Relaxed point defects in NaPr9Si6O24S2 (P3)

Each is one defect in a periodic cell, named by the atoms that it adds and removes. Nearby atoms may have rearranged, and its site needn't be the most stable one. Unless it was free, the lattice is the bulk crystal's, which may come from another functional.

O in place of one Si atom (Na2O49Pr18S4Si11, charge +3, atomic moments summing to 0.9 μB), loosely relaxed in r2SCAN:
84
Lattice="9.8649 0 0 4.9324 8.5432 0 0 0 13.9208" pbc="T T T"
O 7.948 3.816 0.293
O 12.516 4.993 0.31
O 9.135 8.45 0.398
S 4.953 2.948 1.432
Pr 6.371 0.56 1.644
O 8.819 1.559 1.637
Si 8.643 3.168 1.617
O 10.118 3.923 1.637
Pr 6.221 5.375 1.643
Si 12.649 5.932 1.636
O 8.297 6.346 1.626
O 11.253 6.807 1.587
O 1.802 0.007 1.723
Pr 2.199 2.696 1.653
Si 8.255 7.997 1.691
O 4.122 6.845 1.774
O 7.853 3.799 2.894
O 12.424 4.944 2.915
O 9.14 8.326 3.034
Pr 9.77 0.143 3.421
Pr 9.847 5.588 3.441
S 4.885 2.932 3.53
O 7.346 0.506 3.751
O 1.762 1.818 3.86
O 5.683 6.277 3.944
O 11.006 7.02 5.046
O 11.036 4.142 5.145
Pr 3.451 5.178 5.13
O 6.386 6.532 5.114
Pr 3.72 0.738 5.152
O 9.428 1.949 5.161
Si 10.942 2.526 5.193
Pr 7.382 3.099 5.22
O 6.591 7.855 5.239
Si 12.116 8.226 5.151
O 8.479 5.233 5.252
O 13.571 7.508 5.34
O 6.774 0.764 6.266
O 1.924 1.879 6.422
O 5.434 4.438 6.366
S 4.689 2.987 6.773
Pr 9.991 5.77 6.837
Na 9.917 0.137 7.042
O 12.437 5.1 7.332
O 9.101 8.436 7.329
O 7.538 3.306 7.654
O 10.102 3.928 8.409
O 8.162 6.28 8.498
Pr 6.26 0.842 8.583
Pr 2.307 2.784 8.606
Si 12.678 6.074 8.626
O 4.249 6.799 8.627
O 11.344 7.032 8.623
Si 8.186 7.935 8.607
O 1.814 0.079 8.698
Si 8.738 3.056 8.719
Pr 6.136 5.019 8.719
O 9.032 1.482 8.774
O 12.417 5.095 9.929
O 9.118 8.213 9.931
O 8.191 3.799 10.08
Pr 9.885 5.733 10.31
Pr 4.962 8.523 10.424
S 4.949 2.866 10.525
O 7.326 0.562 10.723
O 1.754 1.94 10.734
O 5.771 6.074 10.778
O 10.734 4.194 12.049
Pr 3.689 0.602 12.084
Si 10.98 2.576 12.1
Pr 7.506 2.854 12.115
Pr 3.628 5.052 12.082
O 8.189 5.843 12.08
Si 6.639 6.343 12.135
O 10.751 7.188 12.06
Si 12.022 8.216 12.074
O 9.58 1.774 12.295
O 13.411 7.384 12.262
O 6.612 7.96 12.306
O 6.795 0.805 13.226
O 2.266 2.262 13.23
O 5.792 5.508 13.265
Pr 9.905 5.677 13.787
Na 9.845 0.003 13.891

O in place of one Si atom (Na2O49Pr18S4Si11, charge -1, atomic moments summing to 0.9 μB), loosely relaxed in r2SCAN:
84
Lattice="9.8649 0 0 4.9324 8.5432 0 0 0 13.9208" pbc="T T T"
S 4.92 2.776 0.015
O 7.914 4.089 0.078
O 12.726 5.121 0.42
O 9.01 8.244 0.38
Pr 6.236 4.878 1.519
O 10.405 4.178 1.618
O 11.203 6.889 1.647
O 1.77 0.13 1.734
Pr 6.09 0.686 1.688
Pr 2.317 2.86 1.66
Si 12.664 6.122 1.704
O 13.892 7.162 1.745
Si 8.131 7.935 1.733
O 8.111 6.296 1.808
O 9.282 1.802 1.978
O 8.153 2.528 2.037
O 8.147 3.545 3.047
O 9.086 8.371 2.997
O 12.567 5.177 3.053
Pr 9.945 5.577 3.359
S 5.007 2.864 3.488
Pr 5.004 8.461 3.501
O 7.296 0.503 3.802
O 5.781 5.981 3.77
O 1.839 1.977 3.896
O 8.159 5.568 5.063
Si 6.692 6.284 5.098
O 10.826 7.074 5.121
Si 12.085 8.108 5.142
Pr 3.702 0.798 5.194
Si 10.893 2.518 5.21
O 10.665 4.13 5.179
Pr 3.788 4.981 5.181
O 6.768 7.907 5.173
O 9.491 1.7 5.257
Pr 7.366 2.747 5.293
O 13.504 7.322 5.257
O 6.94 0.622 6.365
O 1.99 2.104 6.45
O 5.846 5.685 6.353
Pr 9.863 5.678 6.861
S 4.93 2.843 7.032
Na 4.989 8.503 6.971
O 12.475 5.068 7.32
O 9.077 8.245 7.299
O 8.008 3.747 7.367
O 10.216 3.929 8.637
Pr 6.125 5.007 8.646
Si 12.632 6.043 8.63
O 8.161 6.263 8.623
O 4.108 6.925 8.637
O 11.219 6.893 8.612
Si 8.17 7.911 8.624
O 1.791 0.058 8.671
Pr 6.181 0.732 8.661
O 8.817 1.537 8.688
Pr 2.482 2.824 8.658
Si 8.768 3.144 8.691
O 12.491 5.075 9.948
O 9.101 8.311 9.919
O 8.009 3.777 9.999
Pr 9.815 0.024 10.362
S 4.921 2.855 10.434
Pr 9.876 5.733 10.393
O 1.722 2.007 10.74
O 7.218 0.519 10.802
O 5.746 6.049 10.752
O 8.167 6.055 11.996
Si 10.856 2.575 12.097
O 10.632 4.193 12.078
Si 6.607 6.474 12.079
O 10.785 7.139 12.129
O 13.473 7.313 12.123
O 6.54 8.098 12.132
Pr 3.647 0.721 12.154
O 9.456 1.76 12.154
Pr 7.348 2.806 12.221
Pr 3.759 4.98 12.168
Si 12.072 8.13 12.153
O 2.011 2.192 13.298
O 5.782 5.825 13.318
O 7.077 0.613 13.418
Pr 9.727 5.622 13.877
Na 4.923 8.483 13.89

O in place of one Si atom (Na2O49Pr18S4Si11, charge -3, atomic moments summing to 0.8 μB), loosely relaxed in r2SCAN:
84
Lattice="9.8649 0 0 4.9324 8.5432 0 0 0 13.9208" pbc="T T T"
S 4.925 2.828 0.022
O 7.999 3.968 0.052
O 9.047 8.329 0.345
O 12.573 5.168 0.355
O 13.639 7.376 1.616
O 1.784 0.17 1.675
Pr 6.173 0.67 1.668
Pr 2.332 2.924 1.708
Pr 6.469 4.665 1.665
Si 12.584 6.17 1.652
O 8.123 6.33 1.661
O 11.083 6.851 1.661
Si 8.144 7.964 1.66
O 10.318 4.086 1.79
O 8.587 1.639 1.851
O 7.86 2.578 2.479
O 12.647 5.209 2.978
O 9.08 8.33 2.96
Pr 9.858 5.675 3.436
Pr 4.944 8.482 3.416
S 4.904 2.786 3.476
O 5.629 6.132 3.593
O 7.202 0.448 3.884
O 1.798 1.982 3.873
O 7.603 4.754 3.979
Si 6.855 6.176 4.816
O 6.539 7.887 5.038
O 9.42 1.737 5.149
Pr 3.882 5.047 5.101
Pr 3.546 0.525 5.194
Si 10.842 2.515 5.182
Pr 7.283 2.743 5.167
O 10.619 4.126 5.183
O 11.048 6.92 5.188
Si 12.163 8.081 5.234
O 8.464 6.545 5.298
O 13.617 7.374 5.302
O 6.061 5.473 6.106
O 7.008 0.562 6.468
O 1.864 2.018 6.458
Na 0.119 0.034 6.885
Pr 9.937 5.692 6.88
S 4.914 2.825 7.013
O 8.064 3.709 7.305
O 12.539 5.023 7.324
O 9.146 8.354 7.44
Pr 6.179 4.993 8.533
Pr 6.198 0.737 8.646
Pr 2.489 2.784 8.61
Si 8.804 3.114 8.643
Si 12.694 5.998 8.629
O 8.205 6.256 8.623
O 4.206 6.836 8.603
O 11.295 6.873 8.622
O 1.834 0.03 8.701
O 8.914 1.511 8.674
O 10.247 3.909 8.659
Si 8.219 7.899 8.699
O 7.987 3.727 9.926
O 12.544 5.05 9.962
O 9.127 8.233 10.026
Pr 4.93 8.508 10.345
S 4.935 2.83 10.417
Pr 9.903 5.698 10.403
O 7.282 0.398 10.713
O 1.76 1.963 10.742
O 5.805 5.999 10.753
O 10.573 4.112 12.037
O 8.207 5.969 12.016
O 9.476 1.669 12.134
Si 10.86 2.515 12.085
Si 6.657 6.418 12.099
O 10.894 6.99 12.112
O 6.601 8.049 12.127
Si 12.097 8.074 12.099
Pr 3.667 0.754 12.186
Pr 7.389 2.8 12.215
Pr 3.818 4.99 12.198
O 13.539 7.323 12.155
O 6.941 0.619 13.281
O 2.001 2.194 13.313
O 5.824 5.79 13.347
Na 5.004 8.393 13.849
Pr 9.779 5.488 13.912

O in place of one Si atom (Na2O49Pr18S4Si11, charge -5, atomic moments summing to 0.8 μB), loosely relaxed in r2SCAN:
84
Lattice="9.8649 0 0 4.9324 8.5432 0 0 0 13.9208" pbc="T T T"
Pr 9.775 5.519 0.035
S 4.78 2.886 0.057
O 7.966 4.03 0.112
O 12.366 4.989 0.337
O 9.107 8.205 0.306
O 8.709 0.858 1.535
O 4.288 6.596 1.507
Pr 6.508 0.829 1.586
Si 12.685 5.969 1.634
O 11.361 6.93 1.645
O 1.922 0.201 1.695
Pr 2.171 2.842 1.702
Pr 6.305 4.866 1.694
O 8.156 6.34 1.738
Si 8.272 7.977 1.694
O 10.226 4.141 1.867
O 6.862 2.856 2.675
O 12.561 5.108 3.028
O 9.205 8.305 2.993
Pr 4.886 8.453 3.278
Pr 9.938 5.772 3.458
S 4.683 2.856 3.56
O 5.649 6.105 3.764
O 7.185 0.396 3.907
O 1.767 1.967 3.872
O 7.72 4.911 4.227
Si 6.924 6.294 4.939
Pr 7.252 2.743 5.008
O 6.612 7.986 4.962
O 9.378 1.744 5.103
Pr 3.586 0.616 5.194
Si 10.805 2.497 5.166
O 10.623 4.108 5.177
Pr 3.865 5.155 5.151
O 11.255 6.768 5.258
Si 12.203 8.077 5.265
O 8.562 6.744 5.443
O 13.697 7.471 5.359
O 6.096 5.745 6.282
O 6.907 0.572 6.447
O 1.812 2.014 6.467
Pr 9.95 5.606 6.863
Na 5.174 8.527 6.86
S 4.957 2.96 6.969
O 8.106 3.753 7.279
O 12.529 4.983 7.378
O 4.133 0.103 7.565
Pr 6.219 5.063 8.503
Pr 6.202 0.78 8.622
O 8.861 1.519 8.644
Pr 2.518 2.759 8.59
Si 8.793 3.123 8.625
Si 12.656 6.025 8.633
O 8.275 6.326 8.589
O 4.151 6.874 8.575
O 11.239 6.874 8.551
O 10.261 3.868 8.69
O 1.801 0.02 8.752
Si 8.22 7.958 8.764
O 7.966 3.758 9.892
O 12.499 5.12 9.993
O 9.109 8.232 10.117
Pr 14.766 8.509 10.337
S 4.913 2.878 10.422
Pr 9.922 5.705 10.39
O 7.332 0.16 10.54
O 5.847 6.154 10.599
O 1.74 1.98 10.732
O 9.368 1.724 12.015
O 10.54 4.109 12.045
O 8.205 5.911 11.955
Si 6.669 6.416 11.993
Si 12.082 8.066 12.029
Si 10.787 2.507 12.053
O 10.987 6.873 12.115
Pr 3.703 5.028 12.243
O 6.616 8.029 12.18
Pr 3.679 0.799 12.27
Pr 7.333 2.983 12.27
O 13.548 7.39 12.28
O 6.699 0.738 12.993
O 5.834 5.597 13.108
O 1.859 2.109 13.311
Na 5.037 8.442 13.898

S in place of one Na atom (NaO48Pr18S5Si12, charge +1), loosely relaxed in r2SCAN:
84
Lattice="9.8649 0 0 4.9324 8.5432 0 0 0 13.9208" pbc="T T T"
S 4.876 2.774 0.123
S 5.67 7.963 0.171
O 9.16 8.179 0.246
O 7.98 3.731 0.391
O 12.481 5.073 0.471
O 1.805 0.022 1.374
Pr 6.1 5.016 1.624
O 8.152 6.259 1.632
Si 8.275 7.871 1.559
Pr 6.269 0.742 1.668
Pr 2.472 2.844 1.715
Si 8.724 3.135 1.729
O 10.184 3.896 1.677
O 11.147 6.878 1.737
O 8.723 1.54 1.836
Si 12.558 6.032 1.806
O 4.012 6.915 1.897
O 8.947 8.459 2.889
O 7.969 3.823 3.026
O 12.376 5.023 3.084
Pr 9.808 5.637 3.448
Pr 9.733 0.012 3.487
S 4.922 2.893 3.492
O 1.64 1.954 3.753
O 5.813 6.085 3.765
O 7.212 0.546 3.861
Si 10.825 2.541 5.136
O 10.505 4.139 5.141
Si 6.638 6.45 5.132
O 10.719 7.151 5.124
Pr 3.658 0.759 5.223
Pr 7.339 2.808 5.242
Pr 3.773 4.978 5.229
O 8.174 5.916 5.152
O 13.417 7.317 5.217
O 6.593 8.071 5.215
Si 12.013 8.137 5.188
O 9.431 1.715 5.27
O 2.043 2.228 6.304
O 5.813 5.741 6.339
O 6.946 0.65 6.41
Pr 9.851 5.714 6.888
Na 9.817 -0.001 6.951
S 4.934 2.886 7.042
O 8.019 3.795 7.34
O 12.446 5.085 7.306
O 9.114 8.346 7.372
O 1.838 0.19 8.644
Pr 2.465 2.788 8.614
Pr 6.155 5.094 8.606
Si 12.637 6.046 8.622
O 8.19 6.318 8.604
O 11.233 6.909 8.627
Pr 6.195 0.752 8.654
O 8.793 1.551 8.67
Si 8.745 3.161 8.672
O 10.216 3.908 8.663
O 4.132 6.901 8.655
Si 8.187 7.965 8.674
O 12.486 5.054 9.927
O 7.972 3.795 9.979
O 9.083 8.3 10.024
Pr 9.829 0.079 10.319
Pr 9.926 5.707 10.364
S 4.91 2.938 10.46
O 6.105 6.458 10.598
O 7.291 0.441 10.764
O 1.806 1.883 10.827
O 9.419 1.848 12.047
Si 10.872 2.533 12.123
O 10.772 4.164 12.084
O 8.309 5.939 12.106
Si 6.735 6.277 12.057
O 11.107 6.876 12.122
Si 12.206 8.085 12.133
Pr 3.715 0.876 12.165
Pr 7.286 2.804 12.201
Pr 3.544 4.985 12.178
O 13.659 7.325 12.165
O 6.611 7.882 12.711
O 5.897 5.245 12.955
O 6.936 0.617 13.298
O 1.992 2.148 13.361
Pr 9.934 5.65 13.841

S in place of one Na atom (NaO48Pr18S5Si12, charge +3), loosely relaxed in r2SCAN:
84
Lattice="9.8649 0 0 4.9324 8.5432 0 0 0 13.9208" pbc="T T T"
S 4.99 3.058 0.044
O 12.367 5.078 0.242
O 8.065 3.748 0.438
O 9.051 8.314 0.366
O 13.9 7.108 1.279
Si 12.567 5.982 1.545
O 1.789 0.113 1.74
Pr 6.163 0.771 1.732
Pr 2.488 2.739 1.656
O 10.267 3.926 1.742
O 8.131 6.286 1.681
O 11.243 6.886 1.699
Si 8.155 7.935 1.697
O 8.808 1.518 1.785
Si 8.824 3.113 1.754
Pr 6.221 4.854 1.913
O 3.049 5.109 2.823
O 9.099 8.297 2.997
O 8.042 3.769 3.062
Pr 9.893 0.13 3.489
S 4.959 2.788 3.529
Pr 9.792 5.765 3.458
O 7.273 0.525 3.829
O 1.733 2.016 3.769
O 5.775 6.109 3.809
Si 10.91 2.632 5.126
O 10.711 4.254 5.082
O 10.786 7.139 5.143
O 9.503 1.823 5.234
Pr 3.777 4.972 5.229
O 8.159 5.911 5.151
Si 6.619 6.451 5.189
O 13.49 7.305 5.176
Si 12.088 8.117 5.162
Pr 3.687 0.721 5.256
Pr 7.353 2.76 5.28
O 6.6 8.071 5.277
O 2.086 2.255 6.307
O 7.041 0.613 6.408
O 5.801 5.707 6.375
Na 9.817 0.016 6.91
Pr 9.86 5.715 6.892
S 4.979 2.816 7.05
O 8.019 3.806 7.333
O 12.521 5.074 7.331
O 9.143 8.237 7.385
Pr 6.24 0.675 8.643
Pr 2.484 2.802 8.57
Si 8.765 3.176 8.646
O 10.219 3.947 8.635
Pr 6.081 4.975 8.635
Si 12.655 6.026 8.649
O 11.235 6.854 8.649
O 1.879 0.203 8.659
O 8.819 1.566 8.666
O 8.07 6.289 8.689
O 4.169 6.863 8.738
Si 8.2 7.93 8.693
O 12.468 5.011 9.937
O 8.003 3.784 9.975
O 9.128 8.202 10.035
Pr 9.902 0.13 10.232
S 4.984 2.721 10.438
Pr 9.829 5.685 10.367
O 1.747 2.065 10.744
O 7.463 0.183 10.764
O 5.52 5.754 11.092
O 6.68 8.007 11.862
Pr 3.489 4.661 12.041
O 9.439 1.679 12.117
Si 10.815 2.53 12.095
O 10.488 4.134 12.099
Si 6.583 6.433 12.08
Pr 3.675 0.811 12.151
Pr 7.429 2.884 12.184
O 7.976 5.662 12.245
O 10.981 6.904 12.16
Si 12.026 8.122 12.196
O 13.536 7.309 12.743
O 6.79 0.713 13.271
O 2.063 2.262 13.257
O 5.677 6.411 13.642
Pr 9.803 5.636 13.887
S 4.716 7.649 13.88

S in place of one Na atom (NaO48Pr18S5Si12, charge -1), loosely relaxed in r2SCAN:
84
Lattice="9.8649 0 0 4.9324 8.5432 0 0 0 13.9208" pbc="T T T"
S 4.951 2.83 0.088
O 8.034 3.807 0.408
O 12.422 4.989 0.363
O 9.174 8.267 0.396
S 13.89 7.83 0.755
Pr 6.383 0.665 1.619
Pr 2.451 2.701 1.659
O 10.238 4 1.695
Pr 6.17 4.962 1.685
Si 12.519 5.83 1.738
O 8.149 6.321 1.669
O 11.219 6.804 1.749
Si 8.285 7.956 1.74
Si 8.773 3.284 1.774
O 2 0.254 1.851
O 4.166 6.487 1.906
O 8.766 1.727 1.967
O 8.02 3.96 3.076
O 12.412 4.913 3.069
O 9.224 8.219 3.065
Pr 9.884 0.087 3.354
S 4.956 2.822 3.46
Pr 9.834 5.73 3.474
O 7.256 0.505 3.843
O 1.741 2.035 3.849
O 5.84 5.966 3.855
Pr 3.648 0.774 5.181
O 9.452 1.715 5.204
Si 10.836 2.566 5.189
Pr 7.366 2.766 5.183
O 10.507 4.156 5.192
Pr 3.813 4.991 5.202
O 8.205 5.962 5.22
Si 6.653 6.446 5.184
O 10.908 7.037 5.193
O 13.555 7.323 5.158
O 6.61 8.069 5.179
Si 12.133 8.105 5.173
O 7.038 0.616 6.397
O 1.979 2.185 6.399
O 5.831 5.786 6.418
Pr 9.881 5.71 6.907
S 4.944 2.856 6.982
Na 4.933 8.542 6.953
O 8.022 3.727 7.308
O 12.502 5.092 7.317
O 9.085 8.282 7.312
Pr 6.18 0.745 8.61
Pr 2.474 2.818 8.64
Si 8.781 3.122 8.634
O 10.218 3.936 8.633
Pr 6.133 5.014 8.639
O 8.16 6.286 8.645
Si 8.178 7.937 8.641
O 1.811 0.103 8.659
O 8.899 1.524 8.655
Si 12.657 6.043 8.651
O 4.14 6.91 8.666
O 11.245 6.899 8.651
O 7.991 3.75 9.929
O 12.49 5.027 9.932
O 9.112 8.32 9.933
Pr 0.01 0.014 10.387
S 4.916 2.873 10.424
Pr 9.866 5.703 10.378
O 7.187 0.629 10.71
O 1.767 2.01 10.751
O 5.781 5.994 10.768
O 13.32 7.241 11.822
Si 12.012 8.172 12.001
O 9.442 1.832 12.068
Si 10.874 2.583 12.091
Pr 7.357 2.851 12.149
O 10.659 4.211 12.09
Pr 3.764 4.982 12.148
O 8.164 5.722 12.087
Si 6.658 6.371 12.102
O 10.684 7.213 12.075
O 6.737 7.983 12.067
Pr 3.697 0.766 12.169
O 6.968 0.703 13.217
O 2.026 2.196 13.292
O 5.832 5.662 13.308
Pr 9.841 5.724 13.842

S in place of one Na atom (NaO48Pr18S5Si12, charge -3), loosely relaxed in r2SCAN:
84
Lattice="9.8649 0 0 4.9324 8.5432 0 0 0 13.9208" pbc="T T T"
S 4.962 2.862 0.089
O 8.02 3.839 0.324
O 9.139 8.222 0.371
O 12.582 4.958 0.511
S 13.573 7.714 0.751
Pr 6.347 0.591 1.542
O 10.2 3.943 1.606
Pr 2.445 2.802 1.669
Si 8.734 3.256 1.67
O 8.068 6.317 1.682
O 11.148 6.744 1.748
Si 8.228 7.949 1.722
O 1.969 0.293 1.786
O 8.678 1.696 1.821
Pr 6.109 4.952 1.761
Si 12.72 6.023 1.807
O 4.334 6.072 2.751
O 8.022 3.917 2.997
O 9.193 8.187 3.029
O 12.166 4.939 3.072
Pr 9.763 0.068 3.196
S 4.864 2.679 3.372
Pr 9.873 5.69 3.449
O 7.218 0.506 3.802
O 1.776 2.051 3.884
O 6.131 5.162 4.446
O 6.568 7.877 4.72
Pr 3.744 5.053 4.954
Pr 3.548 0.685 5.098
O 9.363 1.76 5.07
Pr 7.25 2.831 5.085
Si 10.781 2.525 5.189
O 10.54 4.131 5.249
O 10.999 7.002 5.17
O 13.6 7.403 5.196
Si 12.155 8.141 5.157
O 8.379 6.184 5.309
Si 6.764 6.375 5.318
O 6.974 0.66 6.358
O 1.811 1.991 6.445
O 6.052 6.295 6.753
S 4.886 2.976 6.904
Pr 9.973 5.731 6.915
Na 5.02 8.451 6.94
O 7.994 3.748 7.269
O 12.506 5.122 7.315
O 9.071 8.372 7.337
Pr 6.173 0.81 8.561
O 8.899 1.544 8.607
Pr 2.462 2.822 8.595
Si 8.77 3.14 8.581
O 10.216 3.936 8.604
O 11.261 6.944 8.644
O 1.843 0.11 8.731
Pr 6.152 5.076 8.657
Si 12.66 6.059 8.657
O 8.242 6.308 8.687
O 4.134 6.931 8.719
Si 8.215 7.956 8.677
O 7.994 3.752 9.897
O 12.463 5.054 9.944
O 9.161 8.353 9.96
Pr 9.879 0.056 10.381
S 4.894 2.903 10.421
Pr 9.904 5.693 10.376
O 7.252 0.574 10.599
O 1.746 2.056 10.723
O 5.805 6.018 10.788
O 13.383 7.311 11.835
Si 12.022 8.186 11.942
O 10.778 7.122 12.047
O 9.435 1.882 12.066
Si 10.886 2.604 12.087
Pr 7.333 2.904 12.124
O 10.702 4.234 12.122
O 8.195 5.759 12.072
Si 6.686 6.403 12.116
O 6.766 8.016 12.074
Pr 3.743 0.806 12.194
Pr 3.761 5.049 12.25
O 6.699 0.795 13.022
O 2.058 2.211 13.268
O 5.87 5.684 13.322
Pr 9.87 5.724 13.867

S in place of one Na atom (NaO48Pr18S5Si12, charge +2, atomic moments summing to 0.8 μB), loosely relaxed in r2SCAN:
84
Lattice="9.8649 0 0 4.9324 8.5432 0 0 0 13.9208" pbc="T T T"
S 14.337 7.983 0.026
S 4.93 2.935 0.092
O 12.388 5.102 0.22
O 8.032 3.755 0.445
O 9.047 8.313 0.384
O 13.867 7.148 1.326
Si 12.547 6.023 1.523
Pr 6.126 0.788 1.72
Pr 2.464 2.764 1.663
O 10.243 3.944 1.743
O 8.127 6.294 1.679
O 11.202 6.906 1.652
Si 8.148 7.941 1.707
O 1.795 0.142 1.777
O 8.803 1.547 1.81
Si 8.792 3.147 1.772
Pr 6.177 4.924 1.764
O 12.838 5.16 2.829
O 9.095 8.293 3.013
O 8.014 3.8 3.067
Pr 9.801 5.768 3.441
Pr 9.894 0.123 3.502
S 4.936 2.824 3.529
O 7.256 0.527 3.828
O 1.747 2.009 3.811
O 5.787 6.137 3.764
O 10.722 4.248 5.092
O 8.178 5.919 5.141
O 10.823 7.108 5.148
O 9.488 1.831 5.228
Si 10.905 2.626 5.158
Pr 3.756 4.972 5.225
Si 6.631 6.44 5.15
O 13.505 7.319 5.189
Si 12.095 8.123 5.162
Pr 3.672 0.744 5.26
Pr 7.331 2.78 5.262
O 6.596 8.059 5.287
O 5.818 5.65 6.314
O 7.041 0.619 6.405
O 2.048 2.23 6.363
Na 9.815 0.04 6.936
Pr 9.881 5.703 6.898
S 4.966 2.805 7.067
O 8.058 3.772 7.314
O 12.532 5.037 7.365
O 9.157 8.234 7.365
Pr 6.264 0.675 8.645
Pr 2.492 2.806 8.63
Si 8.794 3.137 8.636
O 10.24 3.929 8.646
Pr 6.12 4.979 8.616
O 11.246 6.841 8.645
O 1.896 0.173 8.67
O 8.862 1.53 8.678
Si 12.669 6.012 8.675
O 8.123 6.282 8.669
O 4.166 6.874 8.664
Si 8.232 7.927 8.686
O 8.007 3.753 9.943
O 12.54 5.047 10.012
O 9.151 8.245 10.017
Pr 0.095 0.019 10.272
Pr 9.842 5.66 10.379
S 5.036 2.765 10.479
O 7.465 0.149 10.718
O 1.723 2.023 10.78
O 5.632 5.975 10.864
O 6.686 7.995 12.045
Si 10.786 2.487 12.129
O 10.279 4.038 12.119
Pr 3.819 4.81 12.125
O 8.062 5.684 12.115
Si 6.595 6.386 12.138
O 10.923 6.933 12.149
Pr 3.656 0.811 12.194
O 9.44 1.558 12.164
Pr 7.514 2.914 12.186
Si 11.976 8.141 12.155
O 13.482 7.4 12.745
O 6.741 0.75 13.214
O 2.002 2.235 13.309
O 5.746 5.846 13.437
Pr 9.773 5.643 13.86

S in place of one Na atom (NaO48Pr18S5Si12, charge -2, atomic moments summing to 0.7 μB), loosely relaxed in r2SCAN:
84
Lattice="9.8649 0 0 4.9324 8.5432 0 0 0 13.9208" pbc="T T T"
S 4.983 2.805 0.06
O 8.017 3.846 0.333
O 9.141 8.225 0.379
O 12.602 4.963 0.482
S 13.808 7.676 0.733
Pr 6.327 0.633 1.601
O 10.207 3.956 1.603
Pr 2.452 2.783 1.655
Si 8.741 3.259 1.673
Pr 6.119 4.938 1.731
O 8.072 6.318 1.686
O 11.203 6.786 1.72
Si 8.238 7.951 1.731
O 1.982 0.296 1.808
O 8.677 1.696 1.819
Si 12.68 5.984 1.782
O 4.294 6.235 2.6
O 8.029 3.917 3.001
O 9.214 8.182 3.036
O 12.206 4.939 3.059
Pr 9.805 0.149 3.266
S 4.856 2.709 3.37
Pr 9.877 5.699 3.445
O 7.239 0.525 3.812
O 1.732 2.048 3.865
O 6.05 5.25 4.325
O 6.603 7.905 4.773
Pr 3.736 5.075 5.022
Pr 3.567 0.721 5.109
O 9.365 1.789 5.122
Pr 7.253 2.858 5.105
Si 10.79 2.554 5.196
O 10.572 4.16 5.236
O 10.991 7.016 5.162
O 13.599 7.413 5.189
Si 12.152 8.152 5.163
O 8.335 6.061 5.284
Si 6.737 6.365 5.286
O 6.967 0.673 6.36
O 1.85 2.027 6.429
O 5.982 6.206 6.694
S 4.881 2.967 6.898
Pr 9.952 5.737 6.908
Na 5.01 8.449 6.955
O 7.975 3.729 7.295
O 12.507 5.14 7.301
O 9.059 8.354 7.314
Pr 6.177 0.791 8.58
O 8.871 1.533 8.646
Pr 2.465 2.821 8.605
Si 8.763 3.132 8.606
O 10.211 3.929 8.6
Pr 6.146 5.06 8.649
O 1.821 0.101 8.714
Si 12.657 6.064 8.654
O 8.22 6.301 8.668
O 11.251 6.939 8.654
O 4.119 6.951 8.722
Si 8.195 7.949 8.655
O 8.004 3.762 9.924
O 12.472 5.037 9.924
O 9.135 8.348 9.939
Pr 9.869 0.038 10.394
S 4.905 2.882 10.406
Pr 9.893 5.704 10.374
O 7.2 0.619 10.691
O 1.756 2.04 10.73
O 5.787 6.018 10.772
O 13.336 7.249 11.849
Si 12.015 8.169 11.986
O 9.448 1.883 12.069
Si 10.89 2.614 12.083
Pr 7.338 2.853 12.141
O 10.711 4.248 12.113
O 8.191 5.775 12.063
Si 6.67 6.382 12.103
O 10.701 7.198 12.065
O 6.721 7.999 12.093
Pr 3.699 0.769 12.172
Pr 3.768 4.982 12.199
O 6.939 0.69 13.201
O 2.062 2.224 13.264
O 5.872 5.615 13.288
Pr 9.837 5.738 13.853

S in place of one Pr atom (Na2O48Pr17S5Si12, charge +1), loosely relaxed in r2SCAN:
84
Lattice="9.8649 0 0 4.9324 8.5432 0 0 0 13.9208" pbc="T T T"
S 4.914 2.83 0.272
O 8.044 3.759 0.303
O 12.45 5.051 0.32
O 9.118 8.168 0.264
O 8.901 1.513 1.637
Pr 2.321 2.797 1.612
Pr 6.141 5.083 1.622
Si 12.702 6.005 1.633
O 4.197 6.87 1.645
Si 8.262 7.933 1.65
O 1.91 0.141 1.677
Pr 6.269 0.692 1.686
Si 8.697 3.109 1.666
O 8.15 6.277 1.691
O 11.319 6.883 1.657
O 10.086 4.007 1.788
O 7.673 3.53 2.89
O 12.6 5.005 2.928
O 9.297 8.246 2.862
Pr 9.889 5.871 3.421
Pr 5.037 8.519 3.381
O 1.349 2.071 3.576
O 5.734 5.845 3.834
O 7.28 0.628 3.864
S 4.455 2.593 3.888
Si 10.802 2.67 4.989
O 10.733 4.271 5.139
O 8.137 5.658 5.135
Si 6.623 6.337 5.147
O 6.587 7.939 5.136
Pr 7.346 2.814 5.228
Pr 3.616 5.197 5.201
O 11.119 6.953 5.164
O 13.622 7.478 5.201
Si 12.163 8.204 5.181
S 3.708 1.58 5.532
O 9.492 1.903 5.488
O 2.281 2.255 6.001
O 7.042 0.668 6.426
O 5.786 5.622 6.375
S 4.78 2.611 6.942
Pr 9.837 5.853 6.865
Na 5.015 8.53 6.93
O 12.603 4.968 7.426
O 7.679 3.548 7.502
O 9.254 8.223 7.454
O 10.12 3.948 8.465
O 1.9 0.228 8.63
O 8.094 6.293 8.624
O 11.268 6.833 8.649
Pr 6.253 0.649 8.653
O 8.934 1.509 8.738
Pr 2.348 2.8 8.719
Si 8.712 3.098 8.692
Pr 6.106 5.079 8.663
Si 12.664 5.977 8.713
O 4.137 6.866 8.727
Si 8.222 7.949 8.677
O 12.445 5.001 10.02
O 8.088 3.753 10.064
O 9.08 8.216 10.059
S 4.919 2.851 10.349
Pr 9.833 5.68 10.381
Pr 4.931 8.539 10.389
O 5.811 6.082 10.75
O 7.279 0.485 10.774
O 1.687 2.01 10.761
Si 10.817 2.561 12.117
O 10.541 4.157 12.106
O 8.189 5.877 12.1
Si 6.662 6.42 12.105
O 10.875 7.018 12.082
Si 12.088 8.096 12.116
Pr 3.665 0.734 12.187
O 9.442 1.708 12.193
Pr 7.364 2.772 12.181
Pr 3.746 4.994 12.177
O 13.516 7.32 12.185
O 6.622 8.041 12.196
O 6.929 0.63 13.31
O 2.006 2.191 13.29
O 5.823 5.668 13.273
Pr 9.854 5.695 13.846
Na 9.872 0.018 13.898
